Relaxed crystal structures

Cs16Li16Co7O29(BO3) (P1), relaxed in r2SCAN+U:
{"group": "P1", "cell": {"a": 11.328, "b": 11.613, "c": 9.383, "alpha": 84.98, "beta": 76.22, "gamma": 87.32}, "sites": [["Cs", "1a", 0.0059, 0.0745, 0.2865], ["Cs", "1a", 0.514, 0.0791, 0.2645], ["Cs", "1a", 0.0091, 0.5734, 0.284], ["Cs", "1a", 0.5115, 0.575, 0.2805], ["Cs", "1a", 0.5031, 0.4285, 0.7015], ["Cs", "1a", 1.0101, 0.4251, 0.7005], ["Cs", "1a", 0.5086, 0.9282, 0.6919], ["Cs", "1a", 1.0214, 0.9404, 0.7027], ["Cs", "1a", 0.1483, 0.3641, 0.0104], ["Cs", "1a", 0.65, 0.3654, 0.0107], ["Cs", "1a", 0.138, 0.8509, 0.0307], ["Cs", "1a", 0.6494, 0.8635, 0.0063], ["Cs", "1a", 0.3524, 0.1298, 0.9527], ["Cs", "1a", 0.867, 0.1395, 0.975], ["Cs", "1a", 0.3714, 0.6429, 0.9669], ["Cs", "1a", 0.8694, 0.6398, 0.9681], ["Li", "1a", 0.1094, 0.2975, 0.4056], ["Li", "1a", 0.6061, 0.2951, 0.4125], ["Li", "1a", 0.1066, 0.7953, 0.4136], ["Li", "1a", 0.6055, 0.7958, 0.4119], ["Li", "1a", 0.4093, 0.2069, 0.5665], ["Li", "1a", 0.9156, 0.2087, 0.5731], ["Li", "1a", 0.4093, 0.7096, 0.5683], ["Li", "1a", 0.9111, 0.7096, 0.5713], ["Li", "1a", 0.2187, 0.0927, 0.4188], ["Li", "1a", 0.7178, 0.0954, 0.4403], ["Li", "1a", 0.2196, 0.5944, 0.4362], ["Li", "1a", 0.718, 0.5947, 0.4378], ["Li", "1a", 0.2953, 0.4055, 0.5398], ["Li", "1a", 0.7983, 0.4087, 0.5485], ["Li", "1a", 0.2956, 0.9162, 0.5436], ["Li", "1a", 0.8015, 0.9095, 0.5474], ["B", "1a", 0.2086, 0.1823, 0.623], ["Co", "1a", 0.6912, 0.163, 0.7007], ["Co", "1a", 0.192, 0.6635, 0.6973], ["Co", "1a", 0.6924, 0.6618, 0.6969], ["Co", "1a", 0.3278, 0.343, 0.2764], ["Co", "1a", 0.8247, 0.3418, 0.2885], ["Co", "1a", 0.3261, 0.842, 0.2837], ["Co", "1a", 0.8222, 0.8418, 0.2863], ["O", "1a", 0.0979, 0.1852, 0.5804], ["O", "1a", 0.5781, 0.1814, 0.5886], ["O", "1a", 0.0791, 0.6823, 0.5869], ["O", "1a", 0.5782, 0.6808, 0.5872], ["O", "1a", 0.4391, 0.3218, 0.3902], ["O", "1a", 0.9378, 0.3222, 0.3999], ["O", "1a", 0.4379, 0.8268, 0.3964], ["O", "1a", 0.9379, 0.8209, 0.3932], ["O", "1a", 0.1059, 0.1034, 0.9586], ["O", "1a", 0.6254, 0.1071, 0.8824], ["O", "1a", 0.1312, 0.606, 0.8791], ["O", "1a", 0.6314, 0.6034, 0.8784], ["O", "1a", 0.39, 0.4028, 0.0959], ["O", "1a", 0.8864, 0.4017, 0.1082], ["O", "1a", 0.3868, 0.8986, 0.1013], ["O", "1a", 0.8802, 0.9004, 0.1044], ["O", "1a", 0.2087, 0.4345, 0.3852], ["O", "1a", 0.7053, 0.4321, 0.3982], ["O", "1a", 0.2056, 0.9326, 0.3906], ["O", "1a", 0.7054, 0.9333, 0.3983], ["O", "1a", 0.2889, 0.0865, 0.5865], ["O", "1a", 0.8114, 0.0715, 0.594], ["O", "1a", 0.3096, 0.5694, 0.5895], ["O", "1a", 0.8114, 0.5712, 0.5879], ["O", "1a", 0.247, 0.2151, 0.2674], ["O", "1a", 0.7441, 0.2133, 0.2806], ["O", "1a", 0.2462, 0.7126, 0.2793], ["O", "1a", 0.7411, 0.7134, 0.2794], ["O", "1a", 0.2525, 0.2742, 0.677], ["O", "1a", 0.7742, 0.2903, 0.7069], ["O", "1a", 0.2724, 0.7934, 0.7009], ["O", "1a", 0.7727, 0.7907, 0.7036]]}
